Relaxed surfaces of TlLa2I2 (R-3m)

Miller indices refer to the conventional cell with roughly a = 4.5 Å, c = 35.8 Å. A slab's termination, or an adsorbate's site, needn't be the most stable one. Unless it was free, the lattice is the bulk crystal's, which may come from another functional.

A (0001) slab (2 I, 2 La and 1 Tl atoms), relaxed in r2SCAN:
5
Lattice="4.4785 0 0 -2.2393 3.8785 0 0 0 23.7014" pbc="T T F"
I 0 0 7.82
La 2.239 1.293 9.857
Tl 0 2.586 11.851
La 0 0 13.844
I 2.239 1.293 15.881
